Relaxed surfaces of AlMn3Ga2 (P4/mmm)

Miller indices refer to the conventional cell with roughly a = 2.8 Å, c = 10.9 Å. A slab's termination, or an adsorbate's site, needn't be the most stable one. Unless it was free, the lattice is the bulk crystal's, which may come from another functional.

A (103) slab (10 Al, 20 Ga and 30 Mn atoms), relaxed in r2SCAN:
60
Lattice="2.7784 0 0 0 27.4675 0 0 0 23.1185" pbc="T T F"
Ga 1.389 8.819 6.946
Ga 1.389 22.553 6.946
Al 1.389 4.197 7.025
Ga 1.389 13.359 6.956
Al 1.389 17.931 7.025
Ga 1.389 27.092 6.956
Mn 0 1.876 7.104
Mn 0 6.556 7.11
Mn 0 11.091 7.106
Mn 0 15.61 7.104
Mn 0 20.29 7.11
Mn 0 24.824 7.106
Al 1.389 2.561 9.324
Ga 1.389 7.169 9.326
Ga 1.389 11.741 9.336
Al 1.389 16.295 9.324
Ga 1.389 20.902 9.326
Ga 1.389 25.475 9.336
Mn 0 0.259 9.371
Mn 0 4.854 9.352
Mn 0 9.435 9.378
Mn 0 13.993 9.371
Mn 0 18.588 9.352
Mn 0 23.169 9.378
Mn 0 3.133 11.548
Ga 1.389 5.417 11.543
Mn 0 16.867 11.548
Ga 1.389 19.151 11.543
Al 1.389 0.843 11.559
Mn 0 7.71 11.559
Ga 1.389 10.003 11.576
Mn 0 12.287 11.57
Al 1.389 14.577 11.559
Mn 0 21.444 11.559
Ga 1.389 23.737 11.576
Mn 0 26.02 11.57
Mn 0 1.428 13.748
Mn 0 5.985 13.741
Mn 0 15.161 13.748
Mn 0 19.718 13.741
Ga 1.389 3.679 13.782
Ga 1.389 8.251 13.793
Mn 0 10.566 13.767
Al 1.389 12.859 13.795
Ga 1.389 17.413 13.782
Ga 1.389 21.985 13.793
Mn 0 24.3 13.767
Al 1.389 26.593 13.795
Mn 0 4.329 16.013
Mn 0 8.864 16.009
Mn 0 13.544 16.014
Mn 0 18.063 16.013
Mn 0 22.598 16.009
Mn 0 27.278 16.014
Al 1.389 11.223 16.093
Al 1.389 24.957 16.093
Ga 1.389 2.061 16.162
Ga 1.389 6.601 16.173
Ga 1.389 15.795 16.162
Ga 1.389 20.335 16.173

A (102) slab (10 Al, 20 Ga and 30 Mn atoms, net moment 0.1 μB), relaxed in r2SCAN with the first 26 atoms held:
60
Lattice="2.7784 0 0 0 24.4964 0 0 0 28.3087" pbc="T T F"
Ga 1.389 1.353 11.678
Ga 1.389 13.601 11.678
Mn 0 11.353 12.092
Mn 0 23.601 12.092
Al 1.389 9.097 12.503
Al 1.389 21.345 12.503
Mn 0 6.841 12.913
Mn 0 19.089 12.913
Ga 1.389 4.592 13.327
Ga 1.389 16.84 13.327
Mn 0 2.342 13.741
Mn 0 14.591 13.741
Ga 1.389 0.093 14.154
Ga 1.389 12.341 14.154
Mn 0 10.092 14.568
Mn 0 22.34 14.568
Al 1.389 7.836 14.979
Al 1.389 20.084 14.979
Mn 0 5.581 15.389
Mn 0 17.829 15.389
Ga 1.389 3.332 15.803
Ga 1.389 15.58 15.803
Mn 0 1.082 16.217
Mn 0 13.33 16.217
Ga 1.389 11.08 16.63
Ga 1.389 23.329 16.63
Mn 0 1.596 7.249
Al 1.389 23.794 7.499
Mn 0 21.526 7.939
Ga 1.389 19.287 8.193
Mn 0 17.084 8.747
Ga 1.389 14.82 9.011
Ga 1.389 2.754 9.131
Mn 0 12.64 9.593
Mn 0 0.324 9.687
Al 1.389 10.313 9.93
Al 1.389 22.577 10.019
Mn 0 8.063 10.422
Mn 0 20.346 10.462
Ga 1.389 5.851 10.685
Ga 1.389 18.122 10.821
Mn 0 3.647 11.189
Mn 0 15.852 11.278
Mn 0 8.838 17.02
Mn 0 21.078 17.103
Al 1.389 6.574 17.473
Al 1.389 18.842 17.547
Mn 0 4.312 17.856
Mn 0 16.543 17.886
Ga 1.389 2.069 18.298
Ga 1.389 14.358 18.47
Mn 0 24.346 18.619
Mn 0 12.088 18.728
Ga 1.389 21.905 19.179
Ga 1.389 9.891 19.277
Mn 0 7.646 19.538
Al 1.389 5.377 20.031
Mn 0 3.054 20.377
Ga 1.389 0.861 20.905
Mn 0 23.114 21.062

A (110) slab (12 Al, 24 Ga and 36 Mn atoms), relaxed in r2SCAN:
72
Lattice="3.9293 0 0 0 21.8302 0 0 0 24.1032" pbc="T T F"
Ga 1.965 3.651 7.041
Mn 0 5.458 7.017
Ga 1.965 7.264 7.041
Ga 1.965 14.566 7.041
Mn 0 16.373 7.017
Ga 1.965 18.179 7.041
Mn 0 1.867 7.06
Mn 0 9.048 7.06
Mn 0 12.782 7.06
Mn 0 19.963 7.06
Al 1.965 0 7.157
Al 1.965 10.915 7.157
Al 0 0 9.09
Mn 1.965 1.824 9.102
Ga 0 3.646 9.062
Mn 1.965 5.458 9.101
Ga 0 7.269 9.062
Mn 1.965 9.091 9.102
Al 0 10.915 9.09
Mn 1.965 12.739 9.102
Ga 0 14.561 9.062
Mn 1.965 16.373 9.101
Ga 0 18.184 9.062
Mn 1.965 20.006 9.102
Al 1.965 0 11.063
Mn 0 1.827 11.084
Ga 1.965 3.643 11.059
Mn 0 5.458 11.083
Ga 1.965 7.272 11.059
Mn 0 9.088 11.084
Al 1.965 10.915 11.063
Mn 0 12.742 11.084
Ga 1.965 14.558 11.059
Mn 0 16.373 11.083
Ga 1.965 18.187 11.059
Mn 0 20.003 11.084
Al 0 0 13.04
Mn 1.965 1.827 13.019
Ga 0 3.643 13.044
Mn 1.965 5.458 13.02
Ga 0 7.272 13.044
Mn 1.965 9.088 13.019
Al 0 10.915 13.04
Mn 1.965 12.742 13.019
Ga 0 14.558 13.044
Mn 1.965 16.373 13.02
Ga 0 18.187 13.044
Mn 1.965 20.003 13.019
Al 1.965 0 15.013
Mn 0 1.824 15.002
Ga 1.965 3.646 15.041
Mn 0 5.458 15.002
Ga 1.965 7.269 15.041
Mn 0 9.091 15.002
Al 1.965 10.915 15.013
Mn 0 12.739 15.002
Ga 1.965 14.561 15.041
Mn 0 16.373 15.002
Ga 1.965 18.184 15.041
Mn 0 20.006 15.002
Al 0 0 16.946
Al 0 10.915 16.946
Mn 1.965 1.867 17.043
Mn 1.965 9.048 17.043
Mn 1.965 12.782 17.043
Mn 1.965 19.963 17.043
Ga 0 3.651 17.063
Mn 1.965 5.458 17.086
Ga 0 7.264 17.063
Ga 0 14.566 17.063
Mn 1.965 16.373 17.086
Ga 0 18.179 17.063

A (100) slab (8 Al, 16 Ga and 24 Mn atoms), relaxed in r2SCAN:
48
Lattice="2.7784 0 0 0 21.8302 0 0 0 25.3937" pbc="T T F"
Mn 0 1.769 7.211
Mn 0 9.146 7.211
Mn 0 16.373 7.32
Ga 1.389 3.657 8.338
Ga 1.389 7.258 8.338
Al 1.389 11.037 8.483
Ga 1.389 14.481 8.454
Ga 1.389 18.265 8.454
Al 1.389 21.708 8.483
Mn 0 5.458 9.689
Mn 0 12.797 9.892
Mn 0 19.948 9.892
Mn 0 1.77 9.966
Mn 0 9.145 9.966
Mn 0 16.373 10.091
Ga 1.389 3.645 11.193
Ga 1.389 7.27 11.193
Al 1.389 10.969 11.303
Al 1.389 21.776 11.303
Ga 1.389 14.55 11.371
Ga 1.389 18.195 11.371
Mn 0 5.458 12.568
Mn 0 1.827 12.667
Mn 0 9.088 12.667
Mn 0 12.741 12.727
Mn 0 20.004 12.727
Mn 0 16.373 12.826
Ga 1.389 3.637 14.023
Ga 1.389 7.278 14.023
Al 1.389 0.054 14.092
Al 1.389 10.861 14.092
Ga 1.389 14.56 14.2
Ga 1.389 18.186 14.2
Mn 0 5.458 15.305
Mn 0 12.685 15.428
Mn 0 20.061 15.428
Mn 0 1.883 15.502
Mn 0 9.032 15.502
Mn 0 16.373 15.704
Al 1.389 0.123 16.911
Ga 1.389 3.568 16.938
Ga 1.389 7.347 16.938
Al 1.389 10.792 16.911
Ga 1.389 14.572 17.055
Ga 1.389 18.173 17.055
Mn 0 5.458 18.076
Mn 0 12.683 18.183
Mn 0 20.063 18.183
